Relaxed point defects in PrIr4B4 (P42/n)

Each is one defect in a periodic cell, named by the atoms that it adds and removes. Nearby atoms may have rearranged, and its site needn't be the most stable one. Unless it was free, the lattice is the bulk crystal's, which may come from another functional.

One interstitial H atom (B16HIr16Pr4), relaxed in r2SCAN with the lattice free:
37
Lattice="-0.0067 -0.0023 7.9355 7.7171 -0.0195 19.8323 -0.0305 7.6732 19.8366" pbc="T T T"
H 1.55 0.849 10.807
Pr 1.895 1.949 12.901
B 4.56 0.226 13.311
B 0.689 4.091 14.461
Ir 4.569 1.072 15.299
Ir 0.663 4.929 16.441
Pr 1.958 1.955 16.727
B 4.549 0.218 17.28
B 0.69 4.03 18.423
Ir 4.549 1.065 19.265
B 4.043 3.104 19.253
Ir 0.666 4.936 20.412
B 0.202 6.985 20.396
Ir 6.609 0.686 21.232
Ir 4.931 3.138 21.232
Ir 2.761 4.515 22.389
Ir 1.048 7.052 22.391
B 7.259 0.627 23.24
B 4.112 3.141 23.22
B 3.623 4.533 24.376
B 0.134 6.938 24.401
Ir 6.6 0.677 25.236
Ir 4.933 3.137 25.227
Ir 2.725 4.5 26.346
Ir 1.071 7.009 26.346
B 7.501 0.696 27.195
Ir 7.008 2.741 27.196
B 3.59 4.52 28.329
Ir 3.136 6.574 28.32
B 6.993 3.586 29.181
B 3.215 7.299 30.318
Pr 5.784 5.738 30.748
Ir 6.981 2.753 31.176
Ir 3.142 6.579 32.313
B 6.99 3.603 33.151
B 3.116 7.465 34.285
Pr 5.744 5.721 34.703
